Relaxed structures from a DFT study of these cases:
- a single Rh adatom on bare MgO(100)
- a 2-atom Rh cluster on bare MgO(100)
- a 3-atom Rh cluster on bare MgO(100)
- a 4-atom Rh cluster on bare MgO(100)
- a 5-atom Rh cluster on bare MgO(100)
- a 6-atom Rh cluster on bare MgO(100)

They can include metastable forms and reference structures, such as a clean host or a free molecule. Learned potentials proposed many of the starting structures, and made any amorphous part.

A slab (Mg48O48Rh, net moment 1 μB), relaxed in r2SCAN+rVV10 with the first 32 atoms held:
97
Lattice="11.8655 0 0 0 11.8655 0 0 0 22.7" pbc="T T F"
O 1.465 1.476 2
O 4.431 1.476 2
O 7.398 1.476 2
O 10.364 1.476 2
Mg 2.948 2.96 2.04
Mg 5.915 2.96 2.04
Mg 8.881 2.96 2.04
Mg 11.847 2.96 2.04
O 1.465 4.443 2
O 4.431 4.443 2
O 7.398 4.443 2
O 10.364 4.443 2
Mg 2.948 5.926 2.04
Mg 5.915 5.926 2.04
Mg 8.881 5.926 2.04
Mg 11.847 5.926 2.04
O 1.465 7.409 2
O 4.431 7.409 2
O 7.398 7.409 2
O 10.364 7.409 2
Mg 2.948 8.892 2.04
Mg 5.915 8.892 2.04
Mg 8.881 8.892 2.04
Mg 11.847 8.892 2.04
O 1.465 10.376 2
O 4.431 10.376 2
O 7.398 10.376 2
O 10.364 10.376 2
Mg 2.948 11.859 2.04
Mg 5.915 11.859 2.04
Mg 8.881 11.859 2.04
Mg 11.847 11.859 2.04
Mg 1.465 1.476 4.102
Mg 4.43 1.476 4.126
Mg 7.398 1.476 4.118
Mg 10.366 1.476 4.127
O 2.944 2.956 4.131
O 5.915 2.961 4.119
O 8.881 2.961 4.119
O 11.851 2.956 4.131
Mg 1.465 4.441 4.127
Mg 4.433 4.444 4.119
Mg 7.398 4.444 4.12
Mg 10.362 4.444 4.12
O 2.95 5.926 4.119
O 5.916 5.927 4.119
O 8.88 5.927 4.119
O 11.846 5.926 4.119
Mg 1.465 7.409 4.118
Mg 4.432 7.409 4.12
Mg 7.398 7.409 4.119
Mg 10.363 7.409 4.12
O 2.95 8.892 4.119
O 5.916 8.891 4.119
O 8.88 8.891 4.119
O 11.846 8.892 4.119
Mg 1.465 10.377 4.126
Mg 4.433 10.374 4.119
Mg 7.398 10.375 4.12
Mg 10.362 10.374 4.12
O 2.944 11.863 4.132
O 5.915 11.857 4.119
O 8.881 11.857 4.119
O 11.851 11.863 4.132
O 1.465 1.476 6.23
O 4.439 1.476 6.23
O 7.398 1.476 6.239
O 10.356 1.476 6.23
Mg 2.985 2.996 6.233
Mg 5.921 2.959 6.201
Mg 8.874 2.959 6.201
Mg 11.811 2.996 6.233
O 7.398 4.443 6.24
O 1.465 4.451 6.23
O 4.441 4.452 6.238
O 10.355 4.452 6.239
Mg 2.948 5.933 6.201
Mg 5.916 5.928 6.201
Mg 8.879 5.928 6.201
Mg 11.847 5.933 6.201
O 1.465 7.409 6.239
O 4.432 7.409 6.24
O 7.398 7.409 6.241
O 10.364 7.409 6.24
Mg 2.948 8.886 6.201
Mg 5.916 8.891 6.201
Mg 8.879 8.891 6.201
Mg 11.848 8.886 6.201
O 1.465 10.367 6.23
O 4.441 10.366 6.238
O 7.398 10.375 6.24
O 10.355 10.366 6.239
Mg 2.985 11.822 6.233
Mg 11.811 11.822 6.233
Mg 5.921 11.859 6.201
Mg 8.874 11.859 6.201
Rh 1.466 1.476 8.269

A slab (Mg48O48Rh, net moment 1 μB), relaxed in PBEsol with the first 32 atoms held:
97
Lattice="11.8655 0 0 0 11.8655 0 0 0 22.7" pbc="T T F"
O 1.465 1.476 2
O 4.431 1.476 2
O 7.398 1.476 2
O 10.364 1.476 2
Mg 2.948 2.96 2.04
Mg 5.915 2.96 2.04
Mg 8.881 2.96 2.04
Mg 11.847 2.96 2.04
O 1.465 4.443 2
O 4.431 4.443 2
O 7.398 4.443 2
O 10.364 4.443 2
Mg 2.948 5.926 2.04
Mg 5.915 5.926 2.04
Mg 8.881 5.926 2.04
Mg 11.847 5.926 2.04
O 1.465 7.409 2
O 4.431 7.409 2
O 7.398 7.409 2
O 10.364 7.409 2
Mg 2.948 8.892 2.04
Mg 5.915 8.892 2.04
Mg 8.881 8.892 2.04
Mg 11.847 8.892 2.04
O 1.465 10.376 2
O 4.431 10.376 2
O 7.398 10.376 2
O 10.364 10.376 2
Mg 2.948 11.859 2.04
Mg 5.915 11.859 2.04
Mg 8.881 11.859 2.04
Mg 11.847 11.859 2.04
Mg 1.465 1.476 4.102
Mg 4.426 1.476 4.148
Mg 7.398 1.476 4.131
Mg 10.369 1.476 4.148
O 5.915 2.962 4.132
O 8.881 2.962 4.132
Mg 1.465 4.441 4.144
Mg 4.433 4.444 4.133
Mg 7.398 4.444 4.133
Mg 10.363 4.444 4.133
O 2.951 5.927 4.13
O 5.916 5.927 4.132
O 8.88 5.927 4.132
O 11.844 5.927 4.129
Mg 1.465 7.409 4.129
Mg 4.433 7.409 4.131
Mg 7.398 7.409 4.132
Mg 10.362 7.409 4.131
O 2.951 8.891 4.13
O 5.916 8.891 4.131
O 8.88 8.891 4.132
O 11.844 8.891 4.129
Mg 1.465 10.377 4.144
Mg 4.433 10.374 4.133
Mg 7.398 10.374 4.133
Mg 10.363 10.374 4.133
O 5.915 11.857 4.132
O 8.881 11.857 4.132
O 2.942 2.954 4.153
O 11.854 2.954 4.152
O 2.942 11.864 4.153
O 11.854 11.864 4.153
Mg 5.923 2.959 6.224
Mg 8.873 2.959 6.225
O 1.465 4.466 6.249
Mg 2.947 5.939 6.222
Mg 5.917 5.929 6.226
Mg 8.878 5.929 6.226
Mg 11.848 5.939 6.222
Mg 2.947 8.88 6.222
Mg 5.917 8.889 6.225
Mg 8.878 8.889 6.226
Mg 11.848 8.879 6.222
O 1.465 10.352 6.249
Mg 5.923 11.859 6.224
Mg 8.873 11.859 6.225
O 1.464 1.476 6.255
O 4.442 1.476 6.257
O 7.398 1.476 6.267
O 10.356 1.476 6.258
Mg 2.995 3.022 6.285
Mg 11.801 3.022 6.284
O 7.398 4.443 6.269
O 4.446 4.459 6.271
O 10.35 4.459 6.27
O 1.465 7.409 6.264
O 4.432 7.409 6.268
O 7.398 7.409 6.27
O 10.363 7.409 6.268
O 4.446 10.359 6.271
O 7.398 10.375 6.269
O 10.35 10.359 6.27
Mg 2.994 11.797 6.286
Mg 11.801 11.796 6.284
Rh 1.474 1.476 8.174

A slab (Mg48O48Rh, net moment 1 μB), relaxed in rev-vdW-DF2 with the first 32 atoms held:
97
Lattice="11.8655 0 0 0 11.8655 0 0 0 22.7" pbc="T T F"
O 1.465 1.476 2
O 4.431 1.476 2
O 7.398 1.476 2
O 10.364 1.476 2
Mg 2.948 2.96 2.04
Mg 5.915 2.96 2.04
Mg 8.881 2.96 2.04
Mg 11.847 2.96 2.04
O 1.465 4.443 2
O 4.431 4.443 2
O 7.398 4.443 2
O 10.364 4.443 2
Mg 2.948 5.926 2.04
Mg 5.915 5.926 2.04
Mg 8.881 5.926 2.04
Mg 11.847 5.926 2.04
O 1.465 7.409 2
O 4.431 7.409 2
O 7.398 7.409 2
O 10.364 7.409 2
Mg 2.948 8.892 2.04
Mg 5.915 8.892 2.04
Mg 8.881 8.892 2.04
Mg 11.847 8.892 2.04
O 1.465 10.376 2
O 4.431 10.376 2
O 7.398 10.376 2
O 10.364 10.376 2
Mg 2.948 11.859 2.04
Mg 5.915 11.859 2.04
Mg 8.881 11.859 2.04
Mg 11.847 11.859 2.04
Mg 1.465 1.476 4.128
Mg 7.398 1.476 4.148
O 5.915 2.961 4.149
O 8.881 2.961 4.149
Mg 4.432 4.444 4.15
Mg 7.398 4.444 4.149
O 2.95 5.926 4.149
O 5.915 5.927 4.149
O 8.88 5.927 4.149
O 11.846 5.926 4.149
Mg 1.465 7.409 4.148
Mg 4.432 7.409 4.149
Mg 7.398 7.409 4.149
Mg 10.363 7.409 4.149
O 2.95 8.892 4.149
O 5.915 8.892 4.149
O 8.88 8.892 4.149
O 11.846 8.892 4.149
Mg 4.432 10.375 4.15
Mg 7.398 10.375 4.149
O 5.915 11.857 4.149
O 8.881 11.857 4.149
Mg 4.429 1.476 4.158
Mg 10.366 1.476 4.158
O 2.944 2.955 4.162
O 11.852 2.955 4.162
Mg 1.465 4.441 4.158
Mg 10.363 4.444 4.15
Mg 1.465 10.378 4.158
Mg 10.363 10.375 4.15
O 2.944 11.863 4.162
O 11.852 11.863 4.162
O 1.465 1.476 6.291
O 4.44 1.476 6.287
O 7.398 1.476 6.297
O 10.356 1.476 6.287
Mg 2.983 2.995 6.3
Mg 5.921 2.96 6.262
Mg 8.874 2.96 6.262
Mg 11.812 2.995 6.3
O 7.398 4.443 6.298
O 1.465 4.451 6.287
O 4.441 4.452 6.298
O 10.354 4.452 6.298
Mg 2.948 5.932 6.262
Mg 5.916 5.928 6.263
Mg 8.879 5.928 6.263
Mg 11.847 5.932 6.262
O 1.465 7.409 6.297
O 4.432 7.409 6.298
O 7.398 7.409 6.299
O 10.364 7.409 6.298
Mg 2.948 8.886 6.262
Mg 5.916 8.89 6.263
Mg 8.879 8.89 6.263
Mg 11.847 8.886 6.262
O 1.465 10.367 6.287
O 4.441 10.366 6.298
O 7.398 10.375 6.298
O 10.354 10.366 6.298
Mg 2.983 11.824 6.3
Mg 11.812 11.824 6.3
Mg 5.921 11.859 6.262
Mg 8.874 11.859 6.262
Rh 1.465 1.477 8.341

A slab (Mg48O48Rh2, net moment 2 μB), relaxed in r2SCAN+rVV10 with the first 32 atoms held:
98
Lattice="11.8655 0 0 0 11.8655 0 0 0 22.7" pbc="T T F"
O 1.465 1.476 2
O 4.431 1.476 2
O 7.398 1.476 2
O 10.364 1.476 2
Mg 2.948 2.96 2.04
Mg 5.915 2.96 2.04
Mg 8.881 2.96 2.04
Mg 11.847 2.96 2.04
O 1.465 4.443 2
O 4.431 4.443 2
O 7.398 4.443 2
O 10.364 4.443 2
Mg 2.948 5.926 2.04
Mg 5.915 5.926 2.04
Mg 8.881 5.926 2.04
Mg 11.847 5.926 2.04
O 1.465 7.409 2
O 4.431 7.409 2
O 7.398 7.409 2
O 10.364 7.409 2
Mg 2.948 8.892 2.04
Mg 5.915 8.892 2.04
Mg 8.881 8.892 2.04
Mg 11.847 8.892 2.04
O 1.465 10.376 2
O 4.431 10.376 2
O 7.398 10.376 2
O 10.364 10.376 2
Mg 2.948 11.859 2.04
Mg 5.915 11.859 2.04
Mg 8.881 11.859 2.04
Mg 11.847 11.859 2.04
Mg 1.463 1.48 4.115
Mg 4.429 1.48 4.119
Mg 7.398 1.478 4.122
Mg 10.367 1.48 4.115
O 2.943 2.962 4.111
O 5.915 2.961 4.11
O 8.885 2.961 4.112
O 11.846 2.961 4.114
Mg 1.463 4.443 4.114
Mg 4.429 4.443 4.111
Mg 7.399 4.443 4.112
Mg 10.365 4.443 4.114
O 2.943 5.924 4.111
O 5.915 5.924 4.11
O 8.885 5.925 4.112
O 11.846 5.925 4.115
Mg 1.463 7.405 4.115
Mg 4.429 7.405 4.119
Mg 7.398 7.408 4.122
Mg 10.367 7.405 4.115
O 2.953 8.896 4.128
O 5.913 8.903 4.15
O 8.879 8.895 4.124
O 11.848 8.89 4.117
Mg 1.468 10.376 4.123
Mg 4.434 10.375 4.117
Mg 7.393 10.376 4.123
Mg 10.365 10.376 4.122
O 2.953 11.855 4.128
O 8.879 11.856 4.124
O 11.848 11.861 4.117
O 5.913 11.848 4.15
Mg 2.909 0.041 6.221
Mg 8.918 0.031 6.205
O 1.454 1.488 6.231
O 4.417 1.509 6.207
O 7.411 1.502 6.215
O 10.371 1.484 6.232
Mg 2.947 2.972 6.193
Mg 5.914 2.979 6.191
Mg 8.881 2.969 6.194
Mg 11.847 2.963 6.196
O 1.463 4.443 6.232
O 4.43 4.443 6.226
O 7.398 4.443 6.227
O 10.364 4.443 6.232
Mg 2.946 5.914 6.193
Mg 5.914 5.906 6.191
Mg 8.881 5.916 6.194
Mg 11.846 5.922 6.196
O 1.454 7.398 6.231
O 4.417 7.376 6.207
O 7.411 7.383 6.216
O 10.371 7.402 6.233
Mg 2.91 8.844 6.221
Mg 8.919 8.855 6.205
Mg 11.849 8.893 6.199
O 1.462 10.376 6.231
O 10.377 10.376 6.236
Mg 11.848 11.858 6.199
Mg 5.899 0.099 6.278
Mg 5.9 8.787 6.278
O 4.396 10.375 6.251
O 7.49 10.375 6.264
Rh 6.751 10.376 8.221
Rh 4.328 10.376 8.288

A slab (Mg48O48Rh2, net moment 4 μB), relaxed in r2SCAN+rVV10 with the first 32 atoms held:
98
Lattice="11.8655 0 0 0 11.8655 0 0 0 22.7" pbc="T T F"
O 1.465 1.476 2
O 4.431 1.476 2
O 7.398 1.476 2
O 10.364 1.476 2
Mg 2.948 2.96 2.04
Mg 5.915 2.96 2.04
Mg 8.881 2.96 2.04
Mg 11.847 2.96 2.04
O 1.465 4.443 2
O 4.431 4.443 2
O 7.398 4.443 2
O 10.364 4.443 2
Mg 2.948 5.926 2.04
Mg 5.915 5.926 2.04
Mg 8.881 5.926 2.04
Mg 11.847 5.926 2.04
O 1.465 7.409 2
O 4.431 7.409 2
O 7.398 7.409 2
O 10.364 7.409 2
Mg 2.948 8.892 2.04
Mg 5.915 8.892 2.04
Mg 8.881 8.892 2.04
Mg 11.847 8.892 2.04
O 1.465 10.376 2
O 4.431 10.376 2
O 7.398 10.376 2
O 10.364 10.376 2
Mg 2.948 11.859 2.04
Mg 5.915 11.859 2.04
Mg 8.881 11.859 2.04
Mg 11.847 11.859 2.04
Mg 1.465 1.471 4.121
Mg 4.434 1.476 4.123
Mg 7.398 1.478 4.116
Mg 10.361 1.476 4.123
O 2.945 2.957 4.125
O 5.916 2.963 4.115
O 8.88 2.963 4.115
O 11.85 2.957 4.125
Mg 1.465 4.443 4.122
Mg 4.436 4.446 4.116
Mg 7.398 4.444 4.118
Mg 10.359 4.446 4.117
O 2.949 5.926 4.12
O 5.916 5.926 4.117
O 8.88 5.926 4.117
O 11.847 5.926 4.119
Mg 1.465 7.409 4.123
Mg 4.436 7.407 4.117
Mg 7.398 7.408 4.118
Mg 10.36 7.407 4.117
O 2.945 8.895 4.126
O 5.916 8.889 4.115
O 8.88 8.889 4.115
O 11.851 8.895 4.126
Mg 1.465 10.381 4.122
Mg 4.434 10.376 4.123
Mg 7.398 10.374 4.116
Mg 10.361 10.376 4.123
O 5.916 11.859 4.114
O 8.879 11.859 4.114
O 2.939 11.858 4.152
O 11.857 11.858 4.152
O 4.456 1.49 6.217
O 7.398 1.477 6.231
O 10.34 1.49 6.217
Mg 2.988 2.994 6.206
Mg 5.925 2.96 6.201
Mg 8.871 2.96 6.201
Mg 11.807 2.994 6.206
O 1.465 4.445 6.24
O 7.398 4.444 6.236
O 4.438 4.451 6.234
O 10.357 4.451 6.235
Mg 2.949 5.926 6.204
Mg 5.918 5.926 6.202
Mg 8.877 5.926 6.202
Mg 11.847 5.926 6.204
O 1.465 7.406 6.24
O 4.439 7.401 6.235
O 7.398 7.408 6.236
O 10.357 7.401 6.235
Mg 2.988 8.858 6.207
Mg 5.925 8.892 6.201
Mg 8.871 8.892 6.201
Mg 11.807 8.858 6.207
O 4.456 10.362 6.218
O 7.398 10.375 6.231
O 10.34 10.362 6.218
Mg 5.933 11.859 6.2
Mg 8.862 11.859 6.2
O 1.465 1.532 6.259
O 1.465 10.321 6.265
Mg 3.047 11.859 6.285
Mg 11.748 11.859 6.286
Rh 1.465 1.155 8.361
Rh 1.465 10.715 8.365

A slab (Mg48O48Rh2, net moment 4 μB), relaxed in r2SCAN+rVV10 with the first 32 atoms held:
98
Lattice="11.8655 0 0 0 11.8655 0 0 0 22.7" pbc="T T F"
O 1.465 1.476 2
O 4.431 1.476 2
O 7.398 1.476 2
O 10.364 1.476 2
Mg 2.948 2.96 2.04
Mg 5.915 2.96 2.04
Mg 8.881 2.96 2.04
Mg 11.847 2.96 2.04
O 1.465 4.443 2
O 4.431 4.443 2
O 7.398 4.443 2
O 10.364 4.443 2
Mg 2.948 5.926 2.04
Mg 5.915 5.926 2.04
Mg 8.881 5.926 2.04
Mg 11.847 5.926 2.04
O 1.465 7.409 2
O 4.431 7.409 2
O 7.398 7.409 2
O 10.364 7.409 2
Mg 2.948 8.892 2.04
Mg 5.915 8.892 2.04
Mg 8.881 8.892 2.04
Mg 11.847 8.892 2.04
O 1.465 10.376 2
O 4.431 10.376 2
O 7.398 10.376 2
O 10.364 10.376 2
Mg 2.948 11.859 2.04
Mg 5.915 11.859 2.04
Mg 8.881 11.859 2.04
Mg 11.847 11.859 2.04
Mg 1.464 1.476 4.119
Mg 4.431 1.476 4.117
Mg 7.399 1.476 4.119
Mg 10.364 1.476 4.118
O 2.947 2.96 4.118
O 5.916 2.96 4.118
O 8.882 2.958 4.117
O 11.846 2.958 4.117
Mg 1.46 4.438 4.117
Mg 4.432 4.443 4.126
Mg 7.402 4.439 4.118
Mg 10.364 4.442 4.12
O 2.953 5.931 4.133
O 5.909 5.931 4.134
O 8.881 5.924 4.117
O 11.848 5.925 4.118
Mg 1.465 7.41 4.126
Mg 4.432 7.41 4.101
Mg 7.397 7.41 4.127
Mg 10.364 7.409 4.118
O 2.954 8.886 4.135
O 5.909 8.886 4.136
O 8.881 8.894 4.117
O 11.848 8.893 4.118
Mg 1.461 10.38 4.118
Mg 4.432 10.375 4.126
Mg 7.402 10.379 4.119
Mg 10.364 10.377 4.12
O 2.946 11.859 4.117
O 5.916 11.859 4.117
O 8.883 11.86 4.117
O 11.846 11.86 4.117
Mg 2.949 0.002 6.201
Mg 5.914 0.002 6.201
O 1.465 1.477 6.236
O 4.431 1.477 6.235
O 7.398 1.477 6.236
O 10.364 1.477 6.237
Mg 2.948 2.95 6.202
Mg 5.915 2.951 6.202
Mg 8.884 2.956 6.201
Mg 11.844 2.957 6.201
O 1.453 4.43 6.234
O 4.431 4.439 6.227
O 7.41 4.43 6.234
O 10.364 4.443 6.236
Mg 2.896 5.874 6.222
Mg 5.968 5.874 6.228
Mg 8.89 5.926 6.201
Mg 11.838 5.926 6.202
O 1.461 7.408 6.227
O 7.403 7.408 6.222
O 10.364 7.409 6.235
Mg 2.896 8.946 6.231
Mg 5.968 8.947 6.239
Mg 8.89 8.892 6.202
Mg 11.838 8.893 6.202
O 1.452 10.389 6.234
O 4.431 10.382 6.221
O 7.412 10.389 6.234
O 10.364 10.376 6.236
Mg 8.884 11.861 6.201
Mg 11.845 11.862 6.201
O 4.423 7.398 6.267
Rh 4.475 7.473 8.281
Rh 4.659 7.738 10.494

A slab (Mg48O48Rh2, net moment 4 μB), relaxed in r2SCAN+rVV10 with the first 32 atoms held:
98
Lattice="11.8655 0 0 0 11.8655 0 0 0 22.7" pbc="T T F"
O 1.465 1.476 2
O 4.431 1.476 2
O 7.398 1.476 2
O 10.364 1.476 2
Mg 2.948 2.96 2.04
Mg 5.915 2.96 2.04
Mg 8.881 2.96 2.04
Mg 11.847 2.96 2.04
O 1.465 4.443 2
O 4.431 4.443 2
O 7.398 4.443 2
O 10.364 4.443 2
Mg 2.948 5.926 2.04
Mg 5.915 5.926 2.04
Mg 8.881 5.926 2.04
Mg 11.847 5.926 2.04
O 1.465 7.409 2
O 4.431 7.409 2
O 7.398 7.409 2
O 10.364 7.409 2
Mg 2.948 8.892 2.04
Mg 5.915 8.892 2.04
Mg 8.881 8.892 2.04
Mg 11.847 8.892 2.04
O 1.465 10.376 2
O 4.431 10.376 2
O 7.398 10.376 2
O 10.364 10.376 2
Mg 2.948 11.859 2.04
Mg 5.915 11.859 2.04
Mg 8.881 11.859 2.04
Mg 11.847 11.859 2.04
Mg 1.469 1.481 4.116
Mg 4.431 1.478 4.118
Mg 7.395 1.479 4.118
Mg 10.363 1.476 4.125
O 2.949 2.961 4.116
O 5.913 2.961 4.116
O 8.879 2.96 4.116
O 11.849 2.96 4.115
Mg 1.466 4.442 4.118
Mg 4.431 4.443 4.116
Mg 7.396 4.443 4.118
Mg 10.364 4.442 4.116
O 2.949 5.925 4.116
O 5.913 5.925 4.116
O 8.88 5.927 4.117
O 11.848 5.927 4.116
Mg 1.47 7.404 4.114
Mg 4.431 7.408 4.118
Mg 7.394 7.406 4.117
Mg 10.363 7.408 4.124
O 2.947 8.891 4.116
O 5.914 8.89 4.115
O 8.888 8.898 4.133
O 11.842 8.898 4.13
Mg 1.466 10.376 4.124
Mg 4.432 10.376 4.116
Mg 7.399 10.377 4.125
Mg 10.363 10.377 4.101
O 2.948 11.86 4.117
O 5.914 11.861 4.116
O 8.888 11.852 4.137
O 11.842 11.852 4.133
Mg 0.032 0.046 6.225
Mg 8.827 0.048 6.243
O 1.478 1.489 6.23
O 4.431 1.477 6.233
O 7.383 1.491 6.23
O 10.366 1.483 6.215
Mg 2.95 2.962 6.198
Mg 5.911 2.962 6.198
Mg 8.881 2.968 6.198
Mg 11.846 2.968 6.198
O 1.465 4.443 6.233
O 4.431 4.443 6.234
O 7.397 4.444 6.233
O 10.364 4.444 6.232
Mg 2.952 5.923 6.197
Mg 5.912 5.923 6.198
Mg 8.881 5.917 6.199
Mg 11.847 5.917 6.198
O 1.477 7.397 6.23
O 4.431 7.409 6.233
O 7.385 7.396 6.23
O 10.365 7.406 6.226
Mg 0.032 8.842 6.211
Mg 8.828 8.843 6.227
Mg 2.957 8.892 6.199
Mg 5.906 8.894 6.198
O 1.468 10.374 6.226
O 4.431 10.376 6.232
O 7.391 10.374 6.215
Mg 2.958 11.859 6.199
Mg 5.906 11.858 6.198
O 10.383 10.358 6.27
Rh 10.259 10.472 8.284
Rh 9.796 10.897 10.433

A slab (Mg48O48Rh2, net moment 4 μB), relaxed in PBEsol with the first 32 atoms held:
98
Lattice="11.8655 0 0 0 11.8655 0 0 0 22.7" pbc="T T F"
O 1.465 1.476 2
O 4.431 1.476 2
O 7.398 1.476 2
O 10.364 1.476 2
Mg 2.948 2.96 2.04
Mg 5.915 2.96 2.04
Mg 8.881 2.96 2.04
Mg 11.847 2.96 2.04
O 1.465 4.443 2
O 4.431 4.443 2
O 7.398 4.443 2
O 10.364 4.443 2
Mg 2.948 5.926 2.04
Mg 5.915 5.926 2.04
Mg 8.881 5.926 2.04
Mg 11.847 5.926 2.04
O 1.465 7.409 2
O 4.431 7.409 2
O 7.398 7.409 2
O 10.364 7.409 2
Mg 2.948 8.892 2.04
Mg 5.915 8.892 2.04
Mg 8.881 8.892 2.04
Mg 11.847 8.892 2.04
O 1.465 10.376 2
O 4.431 10.376 2
O 7.398 10.376 2
O 10.364 10.376 2
Mg 2.948 11.859 2.04
Mg 5.915 11.859 2.04
Mg 8.881 11.859 2.04
Mg 11.847 11.859 2.04
Mg 1.465 1.472 4.133
Mg 4.434 1.477 4.138
Mg 7.398 1.478 4.128
Mg 10.361 1.477 4.138
O 2.944 2.956 4.142
O 5.916 2.964 4.127
O 8.88 2.964 4.127
O 11.851 2.956 4.142
Mg 1.465 4.442 4.138
Mg 4.435 4.445 4.131
Mg 7.398 4.444 4.13
Mg 10.36 4.445 4.132
O 2.949 5.926 4.133
O 5.916 5.926 4.129
O 8.88 5.926 4.13
O 11.847 5.926 4.133
Mg 1.465 7.41 4.138
Mg 4.436 7.407 4.13
Mg 7.398 7.408 4.13
Mg 10.359 7.407 4.13
O 2.945 8.895 4.14
O 5.916 8.888 4.127
O 8.879 8.888 4.127
O 11.85 8.895 4.14
Mg 1.465 10.38 4.131
Mg 4.434 10.375 4.137
Mg 7.398 10.374 4.128
Mg 10.361 10.375 4.138
O 5.916 11.859 4.126
O 8.879 11.859 4.126
O 2.938 11.859 4.168
O 11.858 11.859 4.168
O 4.46 1.491 6.246
O 10.336 1.491 6.246
Mg 2.99 2.996 6.241
Mg 5.926 2.962 6.225
Mg 8.87 2.962 6.225
Mg 11.805 2.996 6.241
Mg 2.949 5.927 6.23
Mg 5.919 5.926 6.226
Mg 8.877 5.926 6.226
Mg 11.847 5.927 6.23
Mg 2.991 8.856 6.239
Mg 5.926 8.891 6.224
Mg 8.869 8.891 6.225
Mg 11.804 8.856 6.239
O 4.46 10.361 6.245
O 10.335 10.361 6.245
Mg 5.935 11.859 6.223
Mg 8.86 11.859 6.223
O 1.465 1.536 6.297
O 7.398 1.477 6.26
O 1.465 4.449 6.266
O 7.398 4.444 6.265
O 4.44 4.452 6.265
O 10.355 4.452 6.265
O 1.465 7.407 6.272
O 4.441 7.4 6.264
O 7.398 7.408 6.265
O 10.355 7.4 6.264
O 1.465 10.314 6.284
O 7.398 10.375 6.26
Mg 3.055 11.857 6.316
Mg 11.741 11.858 6.316
Rh 1.466 1.118 8.359
Rh 1.465 10.693 8.351

A slab (Mg48O48Rh2, net moment 4 μB), relaxed in rev-vdW-DF2 with the first 32 atoms held:
98
Lattice="11.8655 0 0 0 11.8655 0 0 0 22.7" pbc="T T F"
O 1.465 1.476 2
O 4.431 1.476 2
O 7.398 1.476 2
O 10.364 1.476 2
Mg 2.948 2.96 2.04
Mg 5.915 2.96 2.04
Mg 8.881 2.96 2.04
Mg 11.847 2.96 2.04
O 1.465 4.443 2
O 4.431 4.443 2
O 7.398 4.443 2
O 10.364 4.443 2
Mg 2.948 5.926 2.04
Mg 5.915 5.926 2.04
Mg 8.881 5.926 2.04
Mg 11.847 5.926 2.04
O 1.465 7.409 2
O 4.431 7.409 2
O 7.398 7.409 2
O 10.364 7.409 2
Mg 2.948 8.892 2.04
Mg 5.915 8.892 2.04
Mg 8.881 8.892 2.04
Mg 11.847 8.892 2.04
O 1.465 10.376 2
O 4.431 10.376 2
O 7.398 10.376 2
O 10.364 10.376 2
Mg 2.948 11.859 2.04
Mg 5.915 11.859 2.04
Mg 8.881 11.859 2.04
Mg 11.847 11.859 2.04
Mg 1.465 1.471 4.144
Mg 7.398 1.478 4.145
O 5.916 2.963 4.144
O 8.88 2.963 4.144
Mg 4.435 4.445 4.147
Mg 7.398 4.444 4.147
Mg 10.36 4.445 4.147
O 5.915 5.926 4.147
O 8.88 5.926 4.147
Mg 4.435 7.407 4.147
Mg 7.398 7.408 4.147
Mg 10.36 7.407 4.148
O 5.916 8.889 4.144
O 8.88 8.889 4.144
Mg 1.465 10.38 4.148
Mg 7.398 10.374 4.145
O 5.916 11.859 4.143
O 8.88 11.859 4.143
Mg 4.434 1.476 4.154
Mg 10.361 1.476 4.154
O 2.944 2.956 4.158
O 11.852 2.956 4.158
Mg 1.465 4.442 4.155
O 2.948 5.926 4.15
O 11.847 5.926 4.15
Mg 1.465 7.41 4.154
O 2.943 8.896 4.159
O 11.852 8.896 4.159
Mg 4.434 10.376 4.154
Mg 10.361 10.376 4.154
O 2.937 11.859 4.181
O 11.858 11.859 4.181
O 1.465 1.522 6.329
O 4.455 1.489 6.274
O 7.398 1.477 6.289
O 10.341 1.489 6.274
Mg 2.987 2.991 6.274
Mg 5.925 2.961 6.261
Mg 8.871 2.961 6.261
Mg 11.808 2.991 6.274
O 1.465 4.444 6.299
O 7.398 4.444 6.294
O 4.439 4.451 6.294
O 10.356 4.451 6.294
Mg 2.949 5.926 6.267
Mg 5.918 5.926 6.263
Mg 8.877 5.926 6.263
Mg 11.847 5.926 6.267
O 1.465 7.409 6.298
O 4.439 7.401 6.294
O 7.398 7.408 6.294
O 10.356 7.401 6.294
Mg 2.987 8.861 6.274
Mg 5.924 8.891 6.261
Mg 8.871 8.891 6.262
Mg 11.809 8.861 6.274
O 1.465 10.33 6.33
O 4.455 10.363 6.273
O 7.398 10.375 6.29
O 10.341 10.363 6.273
Mg 3.041 11.859 6.344
Mg 5.932 11.859 6.26
Mg 8.864 11.859 6.26
Mg 11.755 11.859 6.345
Rh 1.464 1.15 8.45
Rh 1.466 10.701 8.452
